Relaxed structures: Ca2CuO2Cl

In Ca2CuO2Cl, every Cl atom was replaced by Br or I. Each began in the structure of Ca2CuO2Cl, and the atoms and the lattice relaxed within its symmetry.

Ca2CuO2Cl (R-3m), relaxed in PBEsol (VASP):
{"group": "R-3m", "cell": {"a": 3.711, "c": 26.79}, "sites": [["Ca", "6c", 0, 0, 0.2425], ["Cl", "3b", 0, 0, 0.5], ["Cu", "3a", 0, 0, 0], ["O", "6c", 0, 0, 0.0673]]}

Ca2CuO2Cl (R-3m), relaxed in LDA+U (SIESTA):
{"group": "R-3m", "cell": {"a": 3.643, "c": 26.617}, "sites": [["Ca", "6c", 0, 0, 0.2413], ["Cl", "3b", 0, 0, 0.5], ["Cu", "3a", 0, 0, 0], ["O", "6c", 0, 0, 0.0677]]}

Ca2CuO2Br (R-3m), relaxed in PBEsol (VASP):
{"group": "R-3m", "cell": {"a": 3.749, "c": 27.59}, "sites": [["Br", "3b", 0, 0, 0.5], ["Ca", "6c", 0, 0, 0.246], ["Cu", "3a", 0, 0, 0], ["O", "6c", 0, 0, 0.0653]]}

Ca2CuO2Br (R-3m), relaxed in LDA+U (SIESTA):
{"group": "R-3m", "cell": {"a": 3.679, "c": 27.432}, "sites": [["Br", "3b", 0, 0, 0.5], ["Ca", "6c", 0, 0, 0.245], ["Cu", "3a", 0, 0, 0], ["O", "6c", 0, 0, 0.0657]]}

Ca2CuO2I (R-3m), relaxed in PBEsol (VASP):
{"group": "R-3m", "cell": {"a": 3.819, "c": 28.692}, "sites": [["Ca", "6c", 0, 0, 0.2508], ["Cu", "3a", 0, 0, 0], ["I", "3b", 0, 0, 0.5], ["O", "6c", 0, 0, 0.0627]]}

Ca2CuO2I (R-3m), relaxed in LDA+U (SIESTA):
{"group": "R-3m", "cell": {"a": 3.752, "c": 28.455}, "sites": [["Ca", "6c", 0, 0, 0.2499], ["Cu", "3a", 0, 0, 0], ["I", "3b", 0, 0, 0.5], ["O", "6c", 0, 0, 0.0632]]}

Ca2CuO2Br (R-3m), held on the lattice of Ca2CuO2Cl, relaxed in r2SCAN (VASP):
{"group": "R-3m", "cell": {"a": 3.742, "c": 26.977}, "sites": [["Br", "3b", 0, 0, 0.5], ["Ca", "6c", 0, 0, 0.245], ["Cu", "3a", 0, 0, 0], ["O", "6c", 0, 0, 0.0665]]}

Ca2CuO2Br (R-3m), held on the lattice of Ca2CuO2Cl, relaxed in PBEsol (VASP):
{"group": "R-3m", "cell": {"a": 3.711, "c": 26.79}, "sites": [["Br", "3b", 0, 0, 0.5], ["Ca", "6c", 0, 0, 0.245], ["Cu", "3a", 0, 0, 0], ["O", "6c", 0, 0, 0.0667]]}

Ca2CuO2Br (R-3m), held on the lattice of Ca2CuO2Cl, relaxed in LDA+U (SIESTA):
{"group": "R-3m", "cell": {"a": 3.643, "c": 26.617}, "sites": [["Br", "3b", 0, 0, 0.5], ["Ca", "6c", 0, 0, 0.244], ["Cu", "3a", 0, 0, 0], ["O", "6c", 0, 0, 0.067]]}
